Relaxed structures: Fm-3m Co2MnSi(110) on P4/mcc NbTe4(110)

3 cells of Co2MnSi(110) on 1 of NbTe4(110), with [1-1-2] along [001]; the film is strained by +1.0% and −4.0% in the plane and +1.7% along its normal. The learned potential PET-MAD placed the film on the substrate, for up to three pairs of terminations. DFT then relaxed up to 6 Å on each side of the interface, with the rest of the substrate held and the rest of the film rigid, and the same atoms of each slab alone.

The interface (36 Co, 18 Mn, 6 Nb, 18 Si and 24 Te atoms), relaxed in r2SCAN+rVV10:
102
Lattice="6.8945 0 0 0 9.2626 0 0 0 38.4" pbc="T T F"
Te 3.449 0.589 6.527
Te 0.001 8.68 6.534
Te 0.004 1.968 7.513
Te 3.446 7.304 7.515
Nb 1.727 0.001 8.762
Nb 5.176 0.002 8.761
Te 3.448 2.227 9.442
Te 0.002 7.031 9.447
Te 6.893 0.85 10.934
Te 3.449 8.408 10.938
Te 6.893 3.738 11.012
Te 3.445 5.525 11.012
Te 3.447 2.468 12.356
Te 0 6.794 12.356
Nb 1.724 4.631 13.205
Nb 5.171 4.631 13.205
Te 0 2.468 14.054
Te 3.447 6.794 14.054
Te 3.452 3.854 15.364
Te 6.891 5.418 15.36
Te 3.5 0.983 15.647
Te 6.852 8.293 15.652
Te 0.013 2.276 17.027
Te 3.439 7.018 17.043
Nb 1.725 0.017 17.52
Nb 5.177 0.011 17.647
Te 0.107 0.646 19.644
Te 3.348 8.719 19.646
Te 3.998 3.216 20.063
Te 6.376 6.234 20.066
Mn 2.828 1.597 21.91
Mn 5.183 4.725 21.93
Mn 0.655 7.844 21.924
Co 0.476 0.934 22.097
Co 3.006 8.51 22.101
Co 5.16 2.381 22.18
Si 0.561 3.214 22.221
Co 2.846 3.972 22.16
Co 0.632 5.474 22.159
Si 2.919 6.231 22.225
Co 5.216 7.065 22.185
Si 5.185 0.093 22.308
Si 1.741 0.096 24.031
Co 3.996 0.885 24.109
Mn 6.32 1.646 24.12
Co 1.736 2.38 24.084
Si 4.026 3.183 24.082
Co 6.314 3.982 24.111
Mn 1.74 4.725 24.122
Co 4.063 5.469 24.112
Si 6.352 6.269 24.084
Co 1.746 7.072 24.085
Mn 4.058 7.806 24.124
Co 6.379 8.567 24.111
Si 5.188 0.097 26.085
Co 0.597 0.88 26.076
Mn 2.88 1.642 26.092
Co 5.177 2.397 26.082
Si 0.589 3.182 26.081
Co 2.893 3.97 26.084
Mn 5.189 4.728 26.1
Co 0.59 5.486 26.084
Si 2.894 6.274 26.082
Co 5.202 7.058 26.085
Mn 0.604 7.814 26.092
Co 2.885 8.576 26.076
Si 1.745 0.102 28.072
Co 4.043 0.874 28.072
Mn 6.341 1.645 28.072
Co 1.745 2.417 28.072
Si 4.043 3.189 28.072
Co 6.341 3.961 28.072
Mn 1.745 4.733 28.072
Co 4.043 5.505 28.072
Si 6.341 6.277 28.072
Co 1.745 7.049 28.072
Mn 4.043 7.82 28.072
Co 6.341 8.592 28.072
Si 5.192 0.102 30.075
Co 0.596 0.874 30.075
Mn 2.894 1.645 30.075
Co 5.192 2.417 30.075
Si 0.596 3.189 30.075
Co 2.894 3.961 30.075
Mn 5.192 4.733 30.075
Co 0.596 5.505 30.075
Si 2.894 6.277 30.075
Co 5.192 7.049 30.075
Mn 0.596 7.82 30.075
Co 2.894 8.592 30.075
Si 1.745 0.102 32.078
Co 4.043 0.874 32.078
Mn 6.341 1.645 32.078
Co 1.745 2.417 32.078
Si 4.043 3.189 32.078
Co 6.341 3.961 32.078
Mn 1.745 4.733 32.078
Co 4.043 5.505 32.078
Si 6.341 6.277 32.078
Co 1.745 7.049 32.078
Mn 4.043 7.82 32.078
Co 6.341 8.592 32.078

The strained slab of Fm-3m Co2MnSi(110) alone (36 Co, 18 Mn and 18 Si atoms), relaxed in r2SCAN+rVV10:
72
Lattice="6.8945 0 0 0 9.2626 0 0 0 23.04" pbc="T T F"
Mn 2.857 1.887 6.486
Mn 5.155 4.975 6.486
Mn 0.559 8.062 6.486
Co 0.5 1.165 6.582
Co 5.213 2.61 6.581
Co 2.799 4.252 6.582
Co 0.617 5.697 6.581
Co 5.097 7.34 6.582
Co 2.915 8.785 6.581
Si 5.155 0.343 6.651
Si 0.559 3.431 6.651
Si 2.857 6.519 6.651
Si 1.708 0.344 8.512
Si 4.006 3.431 8.512
Si 6.304 6.519 8.512
Co 3.995 1.137 8.56
Mn 6.304 1.887 8.571
Co 1.719 2.637 8.56
Co 6.293 4.225 8.56
Mn 1.708 4.975 8.571
Co 4.017 5.725 8.56
Co 1.697 7.312 8.56
Mn 4.006 8.062 8.571
Co 6.315 8.812 8.56
Si 5.155 0.344 10.534
Co 0.564 1.129 10.538
Mn 2.857 1.887 10.546
Co 5.15 2.645 10.538
Si 0.559 3.431 10.534
Co 2.862 4.217 10.538
Mn 5.155 4.975 10.546
Co 0.553 5.733 10.538
Si 2.857 6.519 10.534
Co 5.16 7.304 10.538
Mn 0.559 8.062 10.546
Co 2.852 8.82 10.538
Si 1.708 0.343 12.522
Co 4.006 1.115 12.522
Mn 6.304 1.887 12.522
Co 1.708 2.659 12.522
Si 4.006 3.431 12.522
Co 6.304 4.203 12.522
Mn 1.708 4.975 12.522
Co 4.006 5.747 12.522
Si 6.304 6.519 12.522
Co 1.708 7.29 12.522
Mn 4.006 8.062 12.522
Co 6.304 8.834 12.522
Si 5.155 0.343 14.525
Co 0.559 1.115 14.525
Mn 2.857 1.887 14.525
Co 5.155 2.659 14.525
Si 0.559 3.431 14.525
Co 2.857 4.203 14.525
Mn 5.155 4.975 14.525
Co 0.559 5.747 14.525
Si 2.857 6.519 14.525
Co 5.155 7.29 14.525
Mn 0.559 8.062 14.525
Co 2.857 8.834 14.525
Si 1.708 0.343 16.528
Co 4.006 1.115 16.528
Mn 6.304 1.887 16.528
Co 1.708 2.659 16.528
Si 4.006 3.431 16.528
Co 6.304 4.203 16.528
Mn 1.708 4.975 16.528
Co 4.006 5.747 16.528
Si 6.304 6.519 16.528
Co 1.708 7.29 16.528
Mn 4.006 8.062 16.528
Co 6.304 8.834 16.528
